Relaxed structures from a DFT study of an N dangling bond (backed by three Ga) near the interface of Si3N4 on the polar faces of GaN

They can include metastable forms and reference structures, such as a clean host or a free molecule. Learned potentials proposed many of the starting structures, and made any amorphous part.

A reaction's end (Ga75H22N146Si50, net moment 1 μB), relaxed in HSE06:
293
Lattice="11.4786 0 0 -0.4415 11.4701 0 -0.2932 -0.2245 23.9293" pbc="T T T"
H 7.258 10.301 0.024
N 10.161 1.232 0.451
N 0.033 6.624 0.535
N 9.187 4.402 0.682
N 6.996 1.962 0.819
N 3.841 2.712 0.834
N 0.766 3.56 0.831
N 6.132 4.976 0.76
N 2.171 8.856 0.849
N 4.304 11.083 0.774
N 1.691 0.427 0.864
N 3.057 5.775 0.886
N 8.304 7.35 0.925
N 5.272 8.075 0.902
N 7.418 10.401 1.014
N 10.544 9.632 1.07
Ga 8.741 2.499 1.253
Ga 9.217 10.992 1.335
Ga 6.528 0.267 1.449
Ga 0.406 1.676 1.365
Ga 5.692 3.17 1.409
Ga 10.955 4.864 1.413
Ga 4.756 6.258 1.417
Ga 1.782 7.028 1.37
Ga 10.131 7.799 1.353
Ga 0.877 10.187 1.447
Ga 3.381 0.902 1.455
Ga 2.585 4.08 1.465
Ga 7.845 5.555 1.455
Ga 3.926 9.334 1.498
Ga 7.007 8.612 1.566
N 0.357 1.738 3.343
N 8.8 2.504 3.273
N 10.971 4.827 3.336
N 10.106 7.829 3.329
N 9.211 10.944 3.324
N 6.532 0.192 3.404
N 3.48 0.947 3.407
N 5.656 3.258 3.37
N 2.572 3.997 3.409
N 7.876 5.545 3.377
N 4.819 6.313 3.388
N 1.693 7.087 3.358
N 3.915 9.36 3.417
N 0.832 10.126 3.411
N 7.007 8.609 3.469
Ga 1.689 0.459 4.004
Ga 10.094 1.24 4.004
Ga 7.015 1.993 3.957
Ga 3.905 2.732 4.03
Ga 0.805 3.506 4
Ga 9.213 4.266 3.983
Ga 6.105 5.025 4.022
Ga 3.027 5.802 3.981
Ga -0.047 6.592 4.025
Ga 8.35 7.327 4.025
Ga 2.134 8.852 4.04
Ga 10.53 9.642 3.977
Ga 7.452 10.425 4.019
Ga 5.234 8.079 4.062
Ga 4.346 11.155 4.061
N 7.01 1.982 5.931
N 9.217 4.271 5.934
N 3.025 5.8 5.948
N 10.529 9.642 5.941
N 1.691 0.457 5.973
N 10.096 1.222 5.965
N 3.905 2.738 5.98
N 0.811 3.507 5.956
N 6.118 5.028 5.963
N -0.063 6.576 5.969
N 8.344 7.338 5.964
N 5.23 8.09 5.995
N 2.136 8.867 5.983
N 7.454 10.409 5.968
N 4.345 11.155 6.004
Ga 6.561 0.205 6.603
Ga 3.45 0.962 6.628
Ga 0.382 1.73 6.63
Ga 8.764 2.489 6.588
Ga 5.676 3.239 6.593
Ga 2.58 4.019 6.601
Ga 10.982 4.783 6.595
Ga 7.886 5.547 6.567
Ga 4.786 6.294 6.601
Ga 1.716 7.077 6.6
Ga 10.105 7.873 6.604
Ga 7.006 8.619 6.583
Ga 3.9 9.366 6.619
Ga 0.81 10.146 6.622
Ga 9.218 10.906 6.613
N 8.76 2.492 8.54
N 5.669 3.231 8.544
N 10.994 4.784 8.545
N 7.882 5.559 8.504
N 4.791 6.282 8.548
N 1.72 7.081 8.54
N 6.999 8.621 8.526
N 6.55 0.19 8.564
N 3.45 0.961 8.582
N 0.391 1.724 8.601
N 2.58 4.013 8.559
N 10.111 7.898 8.553
N 3.896 9.351 8.556
N 0.818 10.142 8.593
N 9.216 10.904 8.574
Ga 9.207 4.295 9.13
Ga -0.052 6.595 9.141
Ga 8.337 7.348 9.123
Ga 5.237 8.075 9.143
Ga 10.088 1.223 9.195
Ga 6.995 1.974 9.19
Ga 3.9 2.745 9.218
Ga 0.837 3.51 9.242
Ga 6.13 5.011 9.158
Ga 3.016 5.794 9.201
Ga 2.136 8.853 9.222
Ga 7.446 10.392 9.191
Ga 4.322 11.135 9.181
Ga 1.709 0.436 9.283
Ga 10.548 9.673 9.285
N 8.346 7.369 11.037
N 10.065 1.237 11.135
N 9.202 4.333 11.053
N 6.144 4.975 11.108
N 3.008 5.796 11.146
N -0.058 6.627 11.06
N 5.248 8.037 11.079
N 4.282 11.084 11.116
N 6.995 1.955 11.156
N 3.899 2.75 11.172
N 0.832 3.523 11.237
N 2.148 8.825 11.178
N 7.432 10.387 11.16
N 1.72 0.42 11.262
N 10.556 9.735 11.318
Ga 6.479 0.151 11.718
Ga 8.776 2.557 11.696
Ga 10.963 4.86 11.652
Ga 7.874 5.614 11.714
Ga 4.801 6.242 11.707
Ga 10.093 7.889 11.732
Ga 7 8.578 11.704
Ga 3.933 9.272 11.748
Ga 0.355 1.706 11.845
Ga 5.669 3.21 11.775
Ga 1.676 7.045 11.816
Ga 3.492 0.955 11.861
Ga 2.608 4.046 11.923
Ga 9.13 10.995 11.864
Ga 0.932 10.097 12.006
H 3.747 1.107 13.445
H 0.214 1.516 13.389
N 8.947 2.942 13.547
N 6.111 0.004 13.552
N 10.799 5.187 13.585
N 8.087 5.76 13.628
N 5.019 6.083 13.602
N 9.994 7.802 13.628
N 6.983 8.263 13.591
N 1.398 7.121 13.738
N 4.06 8.663 13.739
N 2.952 4.269 13.8
N 9.029 -0.008 13.936
N 5.58 3.12 13.872
H -0.013 4.525 14.007
N 1.572 9.804 13.956
H 6.549 3.374 14.09
Si 9.158 4.562 14.076
Si 8.399 7.4 14.146
H 4.267 9.596 14.125
Si 5.496 7.592 14.191
Si -0.22 6.823 14.261
Si 4.555 4.633 14.359
H 0.46 2.65 14.462
Si 2.385 8.326 14.478
H 9.327 10.968 14.485
Si 5.613 1.329 14.584
Si 6.965 11.174 14.621
Si 8.845 1.709 14.711
N 0.561 3.392 15.157
Si 0.906 10.589 15.249
N 7.266 1.367 15.286
Si 2.182 3.904 15.273
N 1.534 0.796 15.504
N 9.21 4.314 15.742
N 10.683 10.642 15.665
N 3.373 2.736 15.846
N 4.665 0.461 15.901
N 10.111 1.83 15.9
N 5.696 7.637 15.9
N 8.464 7.838 15.851
N 6.594 10.165 15.923
N -0.391 6.77 16.008
N 4.705 4.824 16.089
Si 10.621 3.453 16.17
N 2.809 8.029 16.166
Si -0.09 0.798 16.271
Si 3.03 1.173 16.277
H 9.048 5.101 16.354
N 1.951 5.247 16.405
Si 7.038 8.577 16.433
Si 9.803 7.566 16.886
Si 4.382 7.919 16.896
N 1.292 10.016 16.889
Si 5.277 10.858 16.912
Si 4.537 3.333 16.983
H 6.415 2.041 17.063
Si 3.447 5.386 17.203
Si 0.493 5.743 17.153
Si -0.361 10.19 17.286
N 4.25 9.57 17.511
N 11.071 4.207 17.611
Si 2.518 9.153 17.586
N 5.691 2.347 17.716
H 6.816 6.036 17.832
N 2.593 1.35 17.922
N 10.294 8.903 17.909
N -0.141 0.308 17.987
N 9.404 6.423 18.088
N 4.07 6.69 18.098
N 7.084 8.76 18.147
N 6.844 0.112 18.169
N 3.504 3.996 18.203
H 2.04 0.612 18.329
N 0.602 6.746 18.584
H 8.747 2.139 18.659
Si 7.932 5.981 18.79
Si 2.682 2.721 18.937
Si 7.367 10.354 18.871
Si 10.066 3.884 19.047
Si 5.903 1.27 19.149
N 9.655 2.202 19.107
N 8.36 4.419 19.337
N 2.139 8.83 19.318
Si 10.37 0.678 19.405
Si 10.569 6.51 19.376
N 8.978 10.666 19.48
Si 10.104 9.286 19.601
Si 6.505 8.116 19.712
Si 4.28 6.27 19.819
N 4.983 -0.076 19.95
Si 1.609 7.261 19.927
N 1.312 3.028 19.964
N 3.828 2.282 20.114
N 10.936 4.973 20.072
N 5.431 4.895 20.176
N 7.498 6.847 20.238
N 2.566 5.856 20.265
N 9.891 7.777 20.315
N 4.9 7.916 20.266
N 6.641 9.745 20.31
N 6.404 2.472 20.361
Si 7.115 4.039 20.435
N 2.148 0.317 20.501
N -0.005 9.9 20.474
Si 1.732 10.058 20.539
Si 1.131 4.654 20.608
Si 3.78 0.723 20.799
Si 4.902 3.355 20.755
Si 4.783 9.73 20.793
Si 1.136 1.596 21.044
H -0.367 10.697 21.008
N 10.996 0.933 21.12
N 0.694 7.362 21.539
Si 8.685 7.359 21.463
H 0.144 8.217 21.487
N 3.141 9.882 21.654
Si 7.252 10.073 21.913
N 8.377 0.257 22.152
N 7.367 4.294 22.173
N 0.775 4.824 22.318
N 8.161 8.708 22.326
N 4.52 3.623 22.412
N 9.547 6.017 22.355
N 5.527 10.137 22.395
H 7.573 0.809 22.468
N 4.077 0.93 22.474
Si 9.815 1.236 22.499
N 1.677 2.294 22.533
N 10.125 3.018 22.524
H 5.491 6.109 22.561
Si -0.167 6.23 22.635
Si 8.973 4.385 22.834
H 10.099 9.891 22.781
Si 5.788 4.712 22.937
H 10.687 10.334 22.941
Si 3.429 2.397 23.042
Si 0.381 3.344 23.037
Si 4.051 10.818 22.95
H 7.96 7.294 23.846
H 5.021 7.906 23.814
H 1.919 8.648 23.759

A reaction's end (Ga75H22N146Si50, net moment 1 μB), relaxed in HSE06:
293
Lattice="11.4786 0 0 -0.4415 11.4701 0 -0.2932 -0.2245 23.9293" pbc="T T T"
H 7.172 10.316 -0.002
N 10.18 1.23 0.416
N 0.046 6.627 0.516
N 9.191 4.405 0.674
N 1.695 0.419 0.844
N 7.004 1.951 0.787
N 3.845 2.708 0.828
N 0.773 3.564 0.824
N 6.144 4.97 0.76
N 2.17 8.853 0.842
N 10.553 9.63 0.775
N 4.311 11.079 0.765
N 3.067 5.769 0.865
N 8.317 7.337 0.922
N 5.268 8.067 0.889
N 7.43 10.383 0.972
Ga 8.746 2.489 1.263
Ga 9.244 10.988 1.317
Ga 0.416 1.675 1.357
Ga 5.701 3.157 1.409
Ga 10.96 4.864 1.419
Ga 4.759 6.249 1.425
Ga 1.796 7.021 1.37
Ga 10.165 7.818 1.357
Ga 0.863 10.182 1.438
Ga 6.54 0.265 1.457
Ga 3.38 0.897 1.458
Ga 2.592 4.08 1.469
Ga 7.853 5.537 1.486
Ga 3.923 9.33 1.496
Ga 6.999 8.6 1.556
N 0.364 1.735 3.332
N 8.801 2.501 3.27
N 10.974 4.825 3.337
N 1.7 7.083 3.35
N 10.114 7.843 3.304
N 9.226 10.931 3.285
N 6.541 0.187 3.398
N 3.484 0.941 3.402
N 5.662 3.251 3.364
N 2.578 3.995 3.406
N 7.882 5.541 3.392
N 4.823 6.307 3.387
N 3.919 9.357 3.411
N 0.825 10.119 3.386
N 7.012 8.605 3.452
Ga 1.691 0.452 4.001
Ga 10.098 1.233 3.99
Ga 7.021 1.989 3.969
Ga 3.909 2.728 4.031
Ga 0.81 3.503 4.003
Ga 9.222 4.259 3.995
Ga 6.108 5.018 4.03
Ga 3.031 5.798 3.989
Ga -0.044 6.593 4.019
Ga 8.36 7.329 4.023
Ga 2.134 8.851 4.033
Ga 10.535 9.642 3.986
Ga 7.465 10.419 4.011
Ga 5.238 8.075 4.061
Ga 4.351 11.15 4.06
N 7.014 1.98 5.936
N 9.224 4.269 5.943
N 10.536 9.641 5.941
N 1.698 0.454 5.967
N 10.102 1.217 5.954
N 3.911 2.737 5.979
N 0.818 3.505 5.957
N 6.122 5.026 5.968
N 3.03 5.799 5.95
N -0.058 6.577 5.963
N 8.351 7.339 5.96
N 5.236 8.09 5.992
N 2.14 8.868 5.977
N 7.462 10.407 5.96
N 4.351 11.153 6.001
Ga 6.568 0.202 6.603
Ga 3.455 0.961 6.626
Ga 0.387 1.727 6.628
Ga 8.771 2.486 6.588
Ga 5.681 3.237 6.598
Ga 2.585 4.017 6.603
Ga 10.989 4.783 6.596
Ga 7.892 5.547 6.569
Ga 4.791 6.294 6.603
Ga 1.719 7.079 6.597
Ga 10.111 7.871 6.604
Ga 7.013 8.619 6.581
Ga 3.905 9.365 6.616
Ga 0.818 10.147 6.624
Ga 9.223 10.907 6.612
N 8.766 2.493 8.542
N 5.674 3.234 8.549
N 11 4.788 8.549
N 7.887 5.562 8.507
N 1.724 7.084 8.539
N 7.004 8.623 8.525
N 6.555 0.19 8.566
N 3.455 0.963 8.583
N 0.397 1.725 8.602
N 2.586 4.015 8.562
N 4.795 6.286 8.55
N 10.116 7.9 8.554
N 3.901 9.353 8.556
N 0.826 10.147 8.597
N 9.222 10.906 8.574
Ga 9.213 4.297 9.128
Ga -0.047 6.598 9.14
Ga 8.342 7.351 9.123
Ga 5.242 8.078 9.142
Ga 10.094 1.225 9.195
Ga 7.001 1.975 9.188
Ga 3.905 2.748 9.217
Ga 0.841 3.511 9.241
Ga 6.135 5.014 9.157
Ga 3.021 5.797 9.199
Ga 2.141 8.855 9.22
Ga 7.451 10.393 9.188
Ga 4.327 11.138 9.177
Ga 1.715 0.441 9.285
Ga 10.554 9.676 9.281
N 8.351 7.374 11.04
N 10.072 1.242 11.138
N 9.206 4.337 11.055
N 6.149 4.982 11.109
N 3.013 5.801 11.147
N -0.053 6.633 11.062
N 5.254 8.043 11.081
N 4.287 11.088 11.117
N 7.001 1.958 11.159
N 3.905 2.756 11.176
N 0.837 3.528 11.241
N 2.153 8.829 11.181
N 7.439 10.39 11.161
N 1.731 0.429 11.277
N 10.564 9.741 11.319
Ga 10.968 4.865 11.647
Ga 6.487 0.152 11.712
Ga 8.781 2.561 11.695
Ga 7.879 5.619 11.71
Ga 4.805 6.247 11.701
Ga 10.098 7.896 11.727
Ga 7.006 8.584 11.703
Ga 3.938 9.276 11.743
Ga 0.36 1.713 11.848
Ga 5.677 3.217 11.77
Ga 1.682 7.05 11.813
Ga 3.507 0.963 11.856
Ga 2.611 4.052 11.917
Ga 9.138 10.997 11.855
Ga 0.936 10.103 11.999
H 0.207 1.533 13.394
N 6.11 -0.009 13.546
H 3.833 1.139 13.455
N 8.948 2.95 13.55
N 10.801 5.196 13.586
N 8.089 5.77 13.63
N 5.021 6.088 13.6
N 9.998 7.813 13.628
N 6.986 8.272 13.597
N 1.402 7.127 13.74
N 4.062 8.666 13.744
N 2.955 4.271 13.798
N 9.024 0.004 13.945
N 5.581 3.128 13.868
H -0.009 4.535 14.003
N 1.58 9.811 13.958
H 6.549 3.375 14.093
Si 9.159 4.569 14.073
Si 8.403 7.408 14.141
H 4.271 9.602 14.12
Si 5.498 7.596 14.186
Si -0.217 6.833 14.255
Si 4.56 4.636 14.35
H 0.453 2.662 14.451
Si 2.388 8.333 14.475
H 9.322 10.977 14.485
Si 5.582 1.324 14.552
Si 6.96 11.184 14.619
Si 8.832 1.716 14.71
N 0.561 3.393 15.159
Si 0.908 10.596 15.244
N 7.247 1.375 15.277
Si 2.183 3.905 15.264
N 1.53 0.803 15.499
N 9.21 4.325 15.742
N 10.684 10.647 15.665
N 3.373 2.737 15.845
N 4.655 0.455 15.898
N 10.101 1.837 15.906
N 5.696 7.641 15.901
N 8.471 7.853 15.852
N 6.592 10.174 15.925
N -0.387 6.784 16.008
N 4.711 4.827 16.084
Si 10.618 3.459 16.164
N 2.807 8.039 16.171
Si -0.092 0.807 16.261
Si 3.028 1.174 16.273
H 9.061 5.12 16.345
N 1.957 5.25 16.398
Si 7.038 8.585 16.419
Si 9.81 7.583 16.884
Si 4.38 7.926 16.892
N 1.296 10.032 16.89
Si 5.271 10.863 16.904
H 6.407 2.033 17.041
Si 4.541 3.336 16.972
Si 0.5 5.75 17.139
Si 3.454 5.39 17.193
Si -0.356 10.202 17.281
N 4.253 9.573 17.521
N 11.071 4.22 17.605
Si 2.518 9.165 17.586
N 5.693 2.345 17.705
H 6.803 6.063 17.843
N 2.591 1.354 17.918
N 10.309 8.918 17.925
N -0.142 0.315 17.987
N 9.402 6.443 18.088
N 4.071 6.695 18.094
N 7.09 8.766 18.14
N 6.847 0.116 18.168
N 3.512 4.003 18.198
H 2.039 0.617 18.327
H 8.759 2.15 18.621
N 0.614 6.751 18.572
Si 7.932 5.992 18.782
Si 2.684 2.728 18.924
Si 7.38 10.363 18.853
Si 10.069 3.896 19.038
Si 5.903 1.277 19.137
N 9.65 2.216 19.102
N 8.361 4.437 19.337
N 2.117 8.849 19.325
Si 10.374 0.697 19.397
Si 10.585 6.515 19.356
N 8.983 10.68 19.494
Si 10.121 9.311 19.615
Si 6.493 8.133 19.686
Si 4.279 6.266 19.808
N 4.98 -0.078 19.942
Si 1.615 7.266 19.92
N 1.314 3.034 19.953
N 3.833 2.286 20.1
N 10.937 4.984 20.067
N 5.437 4.903 20.168
N 7.491 6.873 20.241
N 2.571 5.86 20.258
N 9.905 7.784 20.302
N 4.897 7.929 20.256
N 6.663 9.747 20.302
N 6.404 2.476 20.352
Si 7.118 4.036 20.43
N 2.145 0.318 20.492
Si 1.135 4.658 20.6
N -0.026 9.892 20.585
Si 1.72 10.064 20.564
Si 4.903 3.362 20.748
Si 3.778 0.731 20.785
Si 4.755 9.733 20.779
Si 1.14 1.606 21.036
N 10.998 0.944 21.108
H -0.377 10.723 21.077
Si 8.714 7.301 21.402
N 0.704 7.361 21.525
H 0.168 8.226 21.483
N 3.137 9.879 21.662
Si 7.197 10.205 21.869
N 8.363 0.313 22.153
N 7.373 4.301 22.163
N 0.781 4.83 22.305
N 8.182 8.771 22.264
N 4.525 3.627 22.403
N 9.543 6.04 22.35
N 5.519 10.165 22.372
N 4.074 0.936 22.459
Si 9.841 1.267 22.501
N 1.684 2.304 22.52
N 10.134 3.042 22.507
H 7.599 0.847 22.59
H 5.503 6.105 22.559
Si -0.143 6.239 22.637
Si 8.972 4.382 22.84
Si 5.794 4.707 22.944
Si 3.431 2.403 23.041
Si 0.392 3.354 23.037
Si 4.035 10.831 22.953
H 8.666 8.867 23.146
H 10.402 9.466 23.697
H 7.939 7.101 23.842
H 4.999 7.882 23.801
H 1.923 8.643 23.752
